Relaxed structures: P63/mmc C(0001) on Pnma Pd3B(010)

16 cells of C(0001) on 3 of Pd3B(010), with [11-20] along [001]; the film is strained by −1.2% and −3.5% in the plane and −0.3% along its normal. The learned potential PET-MAD placed the film on the substrate, for up to three pairs of terminations. DFT then relaxed up to 6 Å on each side of the interface, with the rest of the substrate held and the rest of the film rigid, and the same atoms of each slab alone.

The interface (B24C128Pd72), relaxed in r2SCAN+rVV10:
224
Lattice="4.8517 0 0 0 16.421 0 0 0 40.96" pbc="T T F"
Pd 0.831 1.691 6.54
Pd 1.579 4.426 6.542
Pd 0.831 7.165 6.54
Pd 1.579 9.899 6.542
Pd 0.831 12.638 6.54
Pd 1.579 15.373 6.542
B 2.094 0.587 7.845
Pd 3.222 2.488 7.769
B 0.325 3.324 7.849
Pd 4.047 5.225 7.774
B 2.094 6.061 7.845
Pd 3.222 7.962 7.769
B 0.325 8.797 7.849
Pd 4.047 10.698 7.774
B 2.094 11.535 7.845
Pd 3.222 13.435 7.769
B 0.325 14.271 7.849
Pd 4.047 16.172 7.774
Pd 0.865 1.747 9.214
Pd 1.558 4.485 9.216
Pd 0.865 7.22 9.214
Pd 1.558 9.958 9.216
Pd 0.865 12.694 9.214
Pd 1.558 15.432 9.216
Pd 3.289 0.953 10.244
Pd 3.986 3.689 10.245
Pd 3.289 6.427 10.244
Pd 3.986 9.163 10.245
Pd 3.289 11.9 10.244
Pd 3.986 14.637 10.245
Pd 0.762 0.208 11.613
B 4.537 2.125 11.613
Pd 1.664 2.945 11.613
B 2.741 4.862 11.613
Pd 0.762 5.682 11.613
B 4.537 7.599 11.613
Pd 1.664 8.418 11.613
B 2.741 10.336 11.613
Pd 0.762 11.155 11.613
B 4.537 13.072 11.613
Pd 1.664 13.892 11.613
B 2.741 15.809 11.613
Pd 3.272 0.985 12.973
Pd 4.005 3.722 12.973
Pd 3.272 6.458 12.973
Pd 4.005 9.195 12.973
Pd 3.272 11.932 12.973
Pd 4.005 14.669 12.973
Pd 0.847 1.752 14.057
Pd 1.579 4.489 14.057
Pd 0.847 7.226 14.057
Pd 1.579 9.963 14.057
Pd 0.847 12.699 14.057
Pd 1.579 15.436 14.057
B 2.111 0.612 15.417
Pd 3.188 2.529 15.417
B 0.315 3.348 15.417
Pd 4.09 5.266 15.417
B 2.111 6.085 15.417
Pd 3.188 8.002 15.417
B 0.315 8.822 15.417
Pd 4.09 10.739 15.417
B 2.111 11.559 15.417
Pd 3.188 13.476 15.417
B 0.315 14.296 15.417
Pd 4.09 16.213 15.417
Pd 0.854 1.737 16.778
Pd 1.581 4.478 16.766
Pd 0.833 7.246 16.762
Pd 1.596 9.989 16.77
Pd 0.849 12.715 16.784
Pd 1.574 15.435 16.786
Pd 4.005 3.684 17.848
Pd 3.266 6.455 17.789
Pd 4.021 9.236 17.832
Pd 3.285 0.96 17.863
Pd 3.283 11.958 17.867
Pd 3.995 14.667 17.868
B 4.611 7.594 19.04
B 2.705 4.821 19.091
Pd 0.775 5.669 19.145
B 4.544 2.09 19.212
Pd 1.648 2.916 19.221
Pd 1.683 8.434 19.167
B 2.739 10.354 19.183
Pd 0.788 11.169 19.239
B 4.532 13.076 19.244
Pd 0.789 0.192 19.269
Pd 1.643 13.893 19.279
B 2.754 15.797 19.25
Pd 3.28 6.458 20.402
Pd 4.01 3.749 20.519
Pd 4.038 9.175 20.489
Pd 3.278 0.986 20.558
Pd 3.279 11.91 20.562
Pd 4.01 14.662 20.568
C 1.582 6.021 22.639
C 4.019 6.025 22.563
C 0.382 6.731 22.621
C 2.795 6.733 22.582
C 4.017 4.615 22.734
C 0.387 8.127 22.722
C 2.8 8.139 22.706
C 1.586 4.631 22.811
C 4.021 8.837 22.796
C 0.381 3.937 22.939
C 2.797 3.941 22.934
C 1.592 8.822 22.861
C 1.594 10.181 23.19
C 4.022 10.2 23.156
C 0.378 2.6 23.36
C 2.8 2.602 23.351
C 0.384 10.854 23.395
C 2.804 10.864 23.37
C 1.59 1.944 23.595
C 4.015 1.941 23.582
C 0.38 12.191 23.804
C 2.805 12.2 23.79
C 1.59 0.601 23.992
C 4.017 0.602 23.983
C 1.591 12.867 23.986
C 4.02 12.872 23.974
C 0.378 16.341 24.136
C 2.804 16.34 24.132
C 1.594 14.247 24.22
C 4.02 14.25 24.215
C 0.382 14.947 24.256
C 2.806 14.945 24.251
C 0.438 6.066 25.982
C 2.865 6.064 25.98
C 1.652 6.762 25.955
C 4.077 6.764 25.952
C 1.653 8.157 26.102
C 4.077 8.159 26.098
C 0.44 4.684 26.223
C 2.866 4.683 26.22
C 0.44 8.837 26.262
C 2.865 8.839 26.263
C 1.653 4.01 26.413
C 4.079 4.009 26.412
C 0.439 10.179 26.666
C 2.865 10.181 26.667
C 1.651 2.676 26.842
C 4.076 2.675 26.84
C 1.651 10.845 26.885
C 4.079 10.844 26.885
C 0.438 2.007 27.048
C 2.864 2.006 27.051
C 1.649 12.197 27.252
C 4.077 12.197 27.252
C 0.437 0.644 27.371
C 2.864 0.642 27.373
C 0.437 12.884 27.391
C 2.863 12.881 27.388
C 0.438 14.276 27.545
C 2.864 14.273 27.543
C 1.65 16.373 27.479
C 4.077 16.372 27.479
C 1.652 14.974 27.561
C 4.076 14.973 27.562
C 1.694 0.018 30.623
C 4.12 0.018 30.623
C 1.694 1.392 30.623
C 4.12 1.392 30.623
C 0.481 2.071 30.623
C 2.907 2.071 30.623
C 0.481 3.445 30.623
C 2.907 3.445 30.623
C 1.694 4.123 30.623
C 4.12 4.123 30.623
C 1.694 5.497 30.623
C 4.12 5.497 30.623
C 0.481 6.176 30.623
C 2.907 6.176 30.623
C 0.481 7.55 30.623
C 2.907 7.55 30.623
C 1.694 8.228 30.623
C 4.12 8.228 30.623
C 1.694 9.603 30.623
C 4.12 9.603 30.623
C 0.481 10.281 30.623
C 2.907 10.281 30.623
C 0.481 11.655 30.623
C 2.907 11.655 30.623
C 1.694 12.334 30.623
C 4.12 12.334 30.623
C 1.694 13.708 30.623
C 4.12 13.708 30.623
C 0.481 14.386 30.623
C 2.907 14.386 30.623
C 0.481 15.761 30.623
C 2.907 15.761 30.623
C 0.452 0.658 34.164
C 2.878 0.658 34.164
C 0.452 2.033 34.165
C 2.878 2.033 34.165
C 1.665 2.711 34.164
C 4.091 2.711 34.164
C 1.665 4.086 34.165
C 4.091 4.086 34.165
C 0.452 4.764 34.164
C 2.878 4.764 34.164
C 0.452 6.139 34.165
C 2.878 6.139 34.165
C 1.665 6.816 34.164
C 4.091 6.816 34.164
C 1.665 8.191 34.165
C 4.091 8.191 34.165
C 0.452 8.869 34.164
C 2.878 8.869 34.164
C 0.452 10.244 34.165
C 2.878 10.244 34.165
C 1.665 10.922 34.164
C 4.091 10.922 34.164
C 1.665 12.296 34.165
C 4.091 12.296 34.165
C 0.452 12.974 34.164
C 2.878 12.974 34.164
C 0.452 14.349 34.165
C 2.878 14.349 34.165
C 1.665 15.027 34.164
C 4.091 15.027 34.164
C 1.665 16.402 34.165
C 4.091 16.402 34.165
